Relaxed surfaces of Fe2Ni11O14 (P-1)

Miller indices refer to the conventional cell with roughly a = 5.1 Å, b = 5.9 Å, c = 8.8 Å, alpha = 90.0°, beta = 95.5°, gamma = 106.8°. A slab's termination, or an adsorbate's site, needn't be the most stable one. Unless it was free, the lattice is the bulk crystal's, which may come from another functional.

A (10-4) slab (10 Fe, 55 Ni and 70 O atoms, net moment 40 μB), relaxed in r2SCAN:
135
Lattice="5.905 0 0 -0.0812 20.5715 0 0 0 22.6423" pbc="T T F"
O 4.403 4.432 6.964
Ni 3.004 0.013 7.155
O 1.623 1.64 7.183
O 4.316 1.626 7.21
Ni 5.879 2.93 7.193
O 1.463 4.424 7.206
Ni 5.831 5.831 7.25
O 1.426 7.349 7.242
O 4.397 7.343 7.216
Ni 2.921 8.812 7.171
Ni 5.857 8.808 7.211
O 1.426 10.276 7.202
O 4.391 10.273 7.198
Ni -0.043 11.731 7.209
Ni 2.914 11.728 7.203
O 1.429 13.206 7.17
O 4.381 13.206 7.185
Ni -0.049 14.68 7.192
Ni 2.905 14.652 7.191
O 1.429 16.136 7.167
O 4.359 16.143 7.177
Ni -0.049 17.719 7.17
O 1.545 18.957 7.17
O 4.253 18.951 7.187
Ni 2.959 5.87 7.251
Fe 2.899 17.596 7.277
Fe 3.053 3.085 7.353
Fe 1.39 1.369 9.089
Ni 4.438 1.488 9.216
O 0.067 2.839 9.233
Ni 1.45 4.398 9.249
O 2.914 8.819 9.166
Ni 1.412 13.207 9.206
Ni 4.364 13.209 9.231
O 2.893 14.688 9.242
O 5.831 14.688 9.247
Ni 1.403 16.137 9.244
O 5.833 17.623 9.223
Ni 1.383 19.104 9.205
Ni 4.39 19.129 9.204
O 2.871 20.565 9.223
O 2.852 2.858 9.301
O 0.043 5.957 9.256
O 2.837 5.957 9.272
Ni 4.367 7.327 9.269
Fe 1.516 7.436 9.308
O 5.86 8.805 9.264
Ni 1.447 10.271 9.274
Ni 4.353 10.254 9.284
O 2.901 11.74 9.253
O 5.833 11.74 9.261
Ni 4.376 16.137 9.253
O 2.878 17.6 9.288
O -0.079 20.56 9.343
Fe 5.795 5.764 11.219
O 1.415 13.218 11.215
O 1.479 1.459 11.305
O 4.422 1.457 11.321
Ni 2.962 2.947 11.3
Ni 5.871 2.923 11.277
O 1.442 4.395 11.327
Ni 2.941 5.877 11.306
O 1.345 7.223 11.31
O 4.482 7.232 11.318
Ni 5.863 8.801 11.321
O 1.339 10.37 11.324
O 4.476 10.379 11.332
Ni 2.88 11.724 11.337
O 4.38 13.207 11.315
Ni 2.859 14.655 11.343
O 1.4 16.145 11.322
O 4.343 16.142 11.337
Ni 2.871 17.617 11.338
Ni 5.82 17.618 11.293
O 1.407 19.084 11.32
O 4.333 19.089 11.322
Ni -0.08 20.555 11.35
Ni 2.869 20.556 11.304
O 4.406 4.384 11.427
Fe 0.026 11.838 11.424
Ni -0.05 14.679 11.365
Fe 4.305 10.166 13.334
O 2.969 14.744 13.342
O 5.819 17.614 13.3
O 2.944 0.002 13.354
Ni 1.445 1.465 13.389
Ni 4.419 1.465 13.399
O -0.01 2.914 13.396
O 2.928 2.914 13.4
Ni 1.458 4.393 13.411
Ni 4.409 4.395 13.436
O -0.011 5.862 13.381
O 2.921 5.862 13.389
Ni 1.468 7.348 13.359
Ni 4.375 7.331 13.368
O 5.866 8.797 13.378
Ni 1.455 10.275 13.374
O 2.984 11.645 13.37
O 5.779 11.645 13.386
Ni 4.371 13.204 13.394
O 5.754 14.763 13.41
Ni 1.383 16.114 13.426
O 2.869 17.608 13.419
Ni 1.351 19.044 13.439
Ni 4.357 19.07 13.437
O 5.812 20.551 13.42
O 2.907 8.783 13.477
Fe 4.432 16.233 13.553
Fe 2.768 14.517 15.289
Fe 2.922 0.006 15.365
Ni 5.87 2.922 15.45
Ni 2.908 5.874 15.439
Ni 5.865 5.871 15.433
O 1.43 7.329 15.444
O 4.396 7.326 15.44
Ni 5.869 8.794 15.432
O 1.424 10.259 15.427
O 4.395 10.253 15.401
Ni 2.862 11.732 15.392
Ni -0.01 11.771 15.393
O 4.359 13.178 15.436
Ni -0.057 14.672 15.449
O 1.505 15.976 15.432
O 1.462 1.458 15.465
O 4.392 1.466 15.475
Ni 2.916 2.95 15.451
O 1.44 4.396 15.457
O 4.393 4.396 15.473
Ni 2.901 8.79 15.472
O 4.199 15.962 15.46
Ni 2.817 17.588 15.487
O 1.488 19.223 15.455
O 4.195 19.216 15.473
Ni 5.79 20.455 15.472
O 1.419 13.17 15.678

A (2-21) slab (10 Fe, 55 Ni and 70 O atoms, net moment 40 μB), relaxed in r2SCAN:
135
Lattice="6.5646 0 0 2.7078 18.3887 0 0 0 22.7582" pbc="T T F"
O 1.973 7.232 6.955
O 1.871 0.802 7.215
Ni 3.882 1.263 7.221
O 5.864 1.951 7.235
Ni 1.268 2.689 7.246
O 3.273 3.295 7.222
Ni 5.218 3.928 7.237
O 7.191 4.619 7.239
Ni 6.642 6.585 7.25
O 7.24 11.144 7.237
O 4.607 12.465 7.246
Ni 6.611 13.081 7.241
O 8.589 13.814 7.223
Ni 4.004 14.505 7.227
O 6.01 14.966 7.22
O 3.147 16.356 7.198
O 7.489 17.802 7.21
Ni 2.571 5.317 7.252
O 4.588 5.916 7.253
Ni 3.856 7.875 7.279
O 5.926 8.534 7.275
Ni 1.368 9.144 7.254
O 3.302 9.849 7.253
Ni 5.259 10.506 7.26
Ni 2.645 11.828 7.254
Fe 7.751 15.815 7.26
Fe 2.86 18.317 7.299
Fe 4.434 5.955 9.247
O 7.899 15.779 9.209
Ni 1.963 0.632 9.273
O 3.917 1.293 9.28
Ni 5.88 1.98 9.284
O 1.28 2.626 9.312
Ni 3.269 3.26 9.266
O 5.246 3.957 9.293
Ni 7.224 4.644 9.292
O 2.625 5.17 9.297
O 6.449 6.538 9.286
O 4.076 7.928 9.311
Fe 6.067 8.484 9.278
O 7.865 9.267 9.303
Ni 3.276 9.808 9.301
O 5.266 10.48 9.318
Ni 7.236 11.182 9.298
O 2.654 11.826 9.301
Ni 4.619 12.467 9.283
O 6.591 13.143 9.311
Ni 8.542 13.823 9.294
O 3.97 14.452 9.298
Ni 5.956 15.122 9.276
Ni 3.322 16.411 9.29
Ni 7.258 17.715 9.279
O 9.264 18.374 9.309
O 5.31 17.067 9.415
O 4.575 5.918 11.233
O 1.926 0.637 11.384
Ni 3.897 1.347 11.38
O 5.884 1.975 11.36
Ni 1.284 2.619 11.365
O 3.252 3.298 11.376
Ni 5.205 3.976 11.388
O 7.194 4.602 11.399
Ni 2.622 5.284 11.371
Ni 6.553 6.566 11.379
Ni 3.92 7.849 11.387
O 5.912 8.531 11.36
Ni 7.902 9.157 11.37
O 3.29 9.835 11.382
Ni 5.258 10.514 11.393
O 7.222 11.158 11.398
Ni 2.645 11.786 11.378
O 4.616 12.496 11.374
Ni 6.6 13.179 11.372
O 8.576 13.689 11.378
Fe 3.797 14.501 11.374
O 5.797 15.059 11.377
O 3.453 16.462 11.381
Fe 5.453 17.02 11.384
O 7.238 17.832 11.38
Ni 9.214 18.343 11.387
O 1.967 7.215 11.525
O 3.94 14.455 13.343
O 1.276 2.653 13.44
O 2.466 5.205 13.447
O 5.262 10.506 13.447
O 6.55 13.147 13.449
O 9.223 18.379 13.447
Ni 1.923 0.666 13.475
O 3.888 1.307 13.458
Ni 5.87 1.951 13.46
Ni 3.266 3.325 13.457
O 5.242 3.865 13.455
Fe 7.039 4.648 13.48
O 6.658 6.595 13.472
Fe 2.108 7.178 13.511
O 3.917 7.963 13.461
Ni 5.883 8.489 13.466
O 7.86 9.176 13.465
Ni 3.273 9.873 13.492
Ni 7.227 11.153 13.474
O 2.625 11.84 13.478
Ni 4.579 12.501 13.485
Ni 8.556 13.806 13.479
Ni 5.927 15.11 13.469
O 7.916 15.743 13.549
Ni 3.294 16.399 13.482
O 5.28 17.069 13.46
Ni 7.272 17.699 13.464
Ni 6.496 0.052 15.517
O 1.935 0.667 15.512
Ni 3.897 1.305 15.504
O 5.867 1.988 15.521
Ni 1.283 2.627 15.498
O 3.24 3.284 15.505
Ni 5.174 3.989 15.504
O 7.18 4.599 15.483
Ni 2.686 5.258 15.479
Ni 6.465 6.548 15.508
O 1.954 7.217 15.505
Ni 3.971 7.816 15.506
O 5.916 8.514 15.519
Ni 7.889 9.204 15.521
O 3.269 9.837 15.536
Ni 5.274 10.444 15.512
O 7.242 11.181 15.523
Ni 2.66 11.87 15.537
O 4.671 12.331 15.543
Fe 6.39 13.204 15.459
O 8.325 13.719 15.548
Fe 8.063 15.706 15.498
O 3.239 16.556 15.538
Ni 5.246 17.016 15.531
O 7.225 17.707 15.535
O 6.102 15.165 15.56
O 4.569 5.901 15.803

A (121) slab (10 Fe, 55 Ni and 70 O atoms, net moment 40 μB), relaxed in r2SCAN:
135
Lattice="10.5748 0 0 4.0544 11.4606 0 0 0 22.7297" pbc="T T F"
O 5.73 3.281 7.008
O 0.21 0.016 7.234
Ni 2.106 0.41 7.24
O 4.123 0.815 7.236
Ni 6.154 1.213 7.224
O 8.104 1.824 7.233
Ni 10.152 1.936 7.217
O 1.663 2.451 7.235
O 9.773 4.078 7.213
O 3.271 4.908 7.235
O 7.344 5.678 7.239
Ni 9.394 6.1 7.245
O 11.446 6.499 7.225
Ni 6.923 7.739 7.234
O 8.974 8.105 7.228
Ni 11.031 8.597 7.202
O 13.081 8.766 7.189
Ni 4.42 9.488 7.202
O 6.515 9.747 7.226
Ni 8.502 10.178 7.231
O 10.427 10.559 7.206
Ni 3.751 2.838 7.279
Ni 11.796 4.413 7.252
Ni 5.314 5.236 7.298
Fe 2.863 6.888 7.269
O 4.885 7.298 7.266
Fe 7.616 3.662 7.391
Fe 10.715 10.634 9.11
Ni 8.15 1.626 9.248
O 2.895 6.921 9.235
Ni 4.071 11.443 9.227
O 2.1 0.376 9.312
Ni 4.153 0.812 9.264
O 6.183 1.086 9.271
O 10.19 2.019 9.28
Ni 1.642 2.41 9.277
O 3.62 2.823 9.294
O 7.831 3.692 9.339
Ni 9.81 4.064 9.27
O 11.844 4.49 9.305
Ni 3.311 4.865 9.324
O 5.283 5.423 9.319
Ni 7.326 5.671 9.311
O 9.389 6.117 9.29
Ni 11.448 6.513 9.327
O 6.924 7.746 9.277
Ni 8.98 8.145 9.269
O 11.026 8.558 9.269
Ni 13.046 8.974 9.281
O 4.504 9.363 9.27
Ni 6.547 9.816 9.271
O 8.584 10.189 9.299
Fe 4.865 7.357 9.403
O 12.641 11.031 9.4
O 10.616 10.596 11.206
Fe 3.806 2.814 11.253
O 4.087 11.427 11.345
Ni 2.074 0.36 11.369
O 4.123 0.787 11.367
Ni 6.148 1.188 11.365
O 8.173 1.59 11.363
Ni 10.222 2.017 11.361
O 1.689 2.41 11.384
Ni 7.728 3.638 11.355
O 9.811 4.042 11.376
Ni 11.869 4.473 11.363
O 3.33 4.73 11.376
Ni 5.304 5.278 11.36
O 7.346 5.689 11.377
Ni 9.364 6.078 11.362
O 11.328 6.483 11.365
O 5.022 7.354 11.364
Ni 6.986 7.759 11.368
O 9.004 8.148 11.352
Ni 11.046 8.559 11.37
O 13.02 9.107 11.354
Ni 4.481 9.365 11.366
O 6.539 9.795 11.353
Ni 8.622 10.2 11.375
O 5.734 3.242 11.524
Fe 12.544 11.024 11.476
O 3.709 2.806 13.33
Fe 11.485 6.48 13.326
O 2.106 0.358 13.449
O 10.196 2 13.417
O 7.766 3.648 13.431
Ni 3.304 4.863 13.449
Ni 4.903 7.324 13.403
O 6.961 7.72 13.44
Ni 9.024 8.167 13.419
O 11.068 8.414 13.411
Ni 13.04 8.972 13.405
O 4.507 9.348 13.425
O 8.52 10.145 13.39
O 12.73 11.014 13.435
Ni 4.146 0.751 13.482
O 6.113 1.29 13.459
Ni 8.143 1.565 13.466
Ni 1.705 2.394 13.502
Ni 9.803 4.022 13.459
O 11.846 4.474 13.46
O 5.325 5.279 13.46
Ni 7.37 5.692 13.461
O 9.426 6.091 13.452
O 2.881 6.916 13.495
Ni 6.541 9.774 13.46
Ni 4.134 11.428 13.452
Fe 5.635 3.203 13.619
Fe 8.735 10.175 15.339
Ni 11.036 8.602 15.432
Ni 2.144 0.441 15.512
O 4.192 0.552 15.497
Ni 6.142 1.164 15.505
O 8.173 1.561 15.494
Ni 10.19 1.967 15.49
O 1.512 2.36 15.496
O 5.923 3.278 15.524
Ni 7.849 3.659 15.498
O 9.835 4.091 15.504
Ni 11.93 4.349 15.528
O 3.269 5.071 15.541
Ni 5.32 5.24 15.528
O 7.377 5.732 15.502
Ni 9.427 6.099 15.495
O 11.466 6.539 15.464
Fe 2.912 6.95 15.461
O 4.904 7.338 15.505
Ni 6.957 7.737 15.485
O 9.007 8.159 15.49
O 13.08 8.929 15.494
Ni 4.554 9.424 15.477
O 6.578 9.759 15.517
Ni 12.6 10.999 15.451
O 4.113 11.386 15.495
O 10.62 10.556 15.722

A (1-10) slab (6 Fe, 33 Ni and 42 O atoms, net moment 24 μB), relaxed in r2SCAN:
81
Lattice="6.5646 0 0 -0.6286 8.7887 0 0 0 26.9202" pbc="T T F"
O 3.7 7.844 7.036
Fe 1.998 7.214 7.304
O 0.127 6.713 7.391
Ni 4.683 6.229 7.526
O 2.629 5.436 7.768
Ni 0.656 4.859 7.915
O 5.251 4.297 8.052
Ni 3.294 3.636 8.231
O 1.299 3.011 8.376
Ni 5.887 2.41 8.528
O 3.922 1.796 8.686
Ni 1.978 1.159 8.866
Ni 3.926 8.667 8.919
O 0.019 0.551 8.994
O 1.945 8.027 9.079
Ni 0.017 7.395 9.34
O 4.593 6.734 9.537
Ni 2.61 6.114 9.743
O 0.658 5.474 9.892
Ni 5.248 4.804 10.03
O 3.283 4.178 10.21
Ni 1.297 3.559 10.364
O 5.893 2.883 10.535
Ni 3.908 2.204 10.681
O 1.924 1.697 10.825
Fe 0.119 0.919 10.963
O 4.712 0.387 11.09
O -0.133 7.819 11.412
Fe 4.429 7.288 11.526
O 2.64 6.502 11.76
Ni 0.662 6.003 11.889
O 5.248 5.333 12.041
Ni 3.276 4.645 12.22
O 1.287 4.038 12.392
Ni 5.885 3.409 12.534
O 3.917 2.74 12.689
Ni 1.961 2.084 12.848
O -0.027 1.472 12.983
Ni 4.548 0.818 13.154
O 2.598 0.235 13.457
O 4.572 7.698 13.464
Ni -0.011 8.361 13.46
Ni 2.623 7.115 13.767
O 0.633 6.461 13.937
Ni 5.209 5.849 14.072
O 3.254 5.193 14.231
Ni 1.286 4.524 14.386
O 5.884 3.895 14.529
Ni 3.895 3.288 14.7
O 1.923 2.6 14.879
Ni -0.056 1.93 15.031
O 4.53 1.431 15.16
Fe 2.742 0.645 15.394
O 0.739 0.114 15.508
O 2.458 7.546 15.83
Fe 0.487 7.014 15.958
O 5.247 6.236 16.095
Ni 3.262 5.729 16.239
O 1.277 5.05 16.386
Ni 5.874 4.374 16.556
O 3.887 3.755 16.71
Ni 1.923 3.129 16.89
O -0.053 2.459 17.028
Ni 4.561 1.819 17.177
O 2.577 1.199 17.384
Ni 0.589 0.538 17.58
O 4.597 8.694 17.841
O 0.587 7.382 17.926
Ni 2.616 8.055 18.001
Ni 5.192 6.774 18.054
O 3.249 6.137 18.235
Ni 1.283 5.523 18.392
O 5.872 4.922 18.544
Ni 3.876 4.297 18.689
O 1.92 3.636 18.869
Ni -0.05 3.074 19.005
O 4.541 2.497 19.152
Ni 2.488 1.704 19.394
O 0.479 1.22 19.529
Fe 5.173 0.719 19.616
O 3.471 0.089 19.884
